Relaxed point defects in Li2SrSnTe4 (I-42m)

Each is one defect in a periodic cell, named by the atoms that it adds and removes. Nearby atoms may have rearranged, and its site needn't be the most stable one. Unless it was free, the lattice is the bulk crystal's, which may come from another functional.

One Te vacancy (Li12Sn6Sr6Te23, charge +2), loosely relaxed in r2SCAN+rVV10:
47
Lattice="-7.6395 0 8.6716 -7.6395 0 -8.6716 -3.8198 -11.4593 -4.3358" pbc="T T T"
Te -13.01 -9.709 -7.102
Te -9.799 -5.399 -7.148
Li -7.6 -11.341 -6.47
Li -15.324 -11.313 -6.435
Li -11.317 -7.57 -6.449
Li -7.607 -3.855 -6.392
Te -9.304 -1.643 -6.001
Te -9.166 -9.183 -5.901
Te -13.699 -6.179 -5.896
Te -5.951 -6.022 -5.84
Sr -11.505 -3.893 -4.477
Sn -15.317 -7.701 -4.264
Sn -7.56 -7.627 -4.287
Sr -11.328 -11.336 -4.208
Sn -8.297 -0.598 -3.747
Te -5.977 -9.337 -2.776
Te -9.217 -6.006 -2.788
Te -13.602 -1.604 -2.824
Te -5.938 -1.526 -2.84
Te -16.9 -6.146 -2.659
Te -13.804 -9.268 -2.595
Li -3.998 -7.47 -2.501
Li -15.305 -3.809 -2.308
Li -11.464 -7.643 -2.186
Li -7.593 -3.756 -2.005
Te -13.011 -5.363 -1.676
Te -2.312 -2.218 -1.677
Te -9.847 -9.808 -1.548
Te -5.476 -5.42 -1.518
Te -9.769 -1.998 -1.403
Sr -7.673 -7.633 -0.024
Sn -11.512 -3.77 -0.028
Sn -3.804 -3.844 -0.029
Sr -15.105 -7.461 0.08
Te -13.033 -9.858 1.503
Te -9.871 -5.366 1.494
Te -5.425 -2.273 1.525
Te -13.146 -2.15 1.515
Li -11.179 -0.264 1.861
Li -11.445 -7.626 2.098
Li -7.567 -3.909 2.059
Li -3.894 -0.005 2.163
Te -9.108 -1.72 2.813
Te -9.352 -9.236 2.894
Sr -11.415 -3.843 4.313
Sn -7.589 -0.007 4.319
Sr -7.751 -0.106 8.447

One Te vacancy (Li12Sn6Sr6Te23), relaxed in r2SCAN+rVV10:
47
Lattice="-7.6395 0 8.6716 -7.6395 0 -8.6716 -3.8198 -11.4593 -4.3358" pbc="T T T"
Sn -11.147 -11.089 -9.13
Te -12.979 -9.872 -7.253
Te -9.899 -5.45 -7.071
Li -15.239 -11.417 -6.605
Li -11.535 -7.658 -6.434
Li -7.712 -3.808 -6.395
Te -9.185 -9.207 -5.955
Te -5.996 -6 -5.836
Te -9.203 -1.557 -5.84
Te -13.731 -6.043 -5.735
Sr -11.421 -11.447 -4.488
Sr -11.399 -3.774 -4.353
Sn -7.603 -7.644 -4.326
Sr -3.876 -3.763 -4.28
Sn -15.334 -7.707 -4.241
Te -6.062 -1.463 -2.963
Te -6.005 -9.312 -2.811
Te -9.212 -6.066 -2.755
Te -13.674 -1.605 -2.803
Te -13.799 -9.301 -2.626
Te -16.954 -6.231 -2.585
Li -15.274 -3.903 -2.259
Li -7.628 -3.71 -2.276
Li -11.475 -7.671 -2.157
Li -4.028 -7.548 -2.18
Li -3.84 -0.068 -2.148
Te -9.852 -9.848 -1.583
Te -12.991 -5.389 -1.556
Te -2.221 -2.317 -1.629
Te -9.857 -2.17 -1.574
Te -5.527 -5.367 -1.488
Sr -0.156 -0.184 -0.072
Sn -11.422 -3.761 0.027
Sn -3.818 -3.829 0.025
Sr -7.612 -7.682 0.087
Sr -15.114 -7.478 0.101
Te -13.071 -9.905 1.547
Te -13.136 -2.209 1.545
Te -5.433 -2.21 1.522
Te -9.861 -5.401 1.602
Li -7.601 -3.852 2.13
Li -11.377 -0.173 2.12
Li -11.439 -7.673 2.217
Li -3.8 -0.05 2.248
Te -9.188 -1.667 2.776
Te -9.278 -9.329 2.892
Sn -7.624 -0.002 4.305

One Te vacancy (Li12Sn6Sr6Te23, charge +1, atomic moments summing to 0.6 μB), relaxed in r2SCAN+rVV10:
47
Lattice="-7.6395 0 8.6716 -7.6395 0 -8.6716 -3.8198 -11.4593 -4.3358" pbc="T T T"
Sn -11.151 -11.06 -9.112
Te -12.982 -9.872 -7.224
Te -9.887 -5.422 -7.049
Li -15.248 -11.429 -6.604
Li -11.528 -7.638 -6.429
Li -7.68 -3.816 -6.396
Te -9.191 -9.22 -5.973
Te -13.732 -6.049 -5.764
Te -5.995 -6.015 -5.84
Te -9.188 -1.542 -5.829
Sr -11.442 -11.449 -4.465
Sn -15.333 -7.706 -4.252
Sn -7.606 -7.657 -4.33
Sr -11.418 -3.784 -4.338
Sr -3.863 -3.777 -4.284
Te -6.068 -1.464 -2.969
Te -6.008 -9.323 -2.806
Te -9.209 -6.074 -2.757
Te -13.683 -1.613 -2.79
Te -13.795 -9.3 -2.641
Te -16.952 -6.219 -2.605
Li -15.28 -3.906 -2.274
Li -7.628 -3.715 -2.282
Li -11.487 -7.675 -2.158
Li -4.009 -7.569 -2.196
Li -3.825 -0.073 -2.161
Te -9.855 -9.845 -1.577
Te -12.999 -5.391 -1.557
Te -2.23 -2.313 -1.629
Te -9.859 -2.18 -1.583
Te -5.521 -5.38 -1.485
Sr -0.148 -0.185 -0.077
Sn -11.43 -3.765 0.024
Sn -3.82 -3.827 0.029
Sr -7.626 -7.679 0.089
Sr -15.116 -7.479 0.092
Te -5.428 -2.205 1.54
Te -13.061 -9.896 1.559
Te -9.864 -5.393 1.607
Te -13.123 -2.207 1.565
Li -7.602 -3.856 2.12
Li -11.376 -0.156 2.1
Li -11.43 -7.662 2.217
Li -3.816 -0.031 2.264
Te -9.188 -1.661 2.776
Te -9.281 -9.329 2.881
Sn -7.623 -0.002 4.311
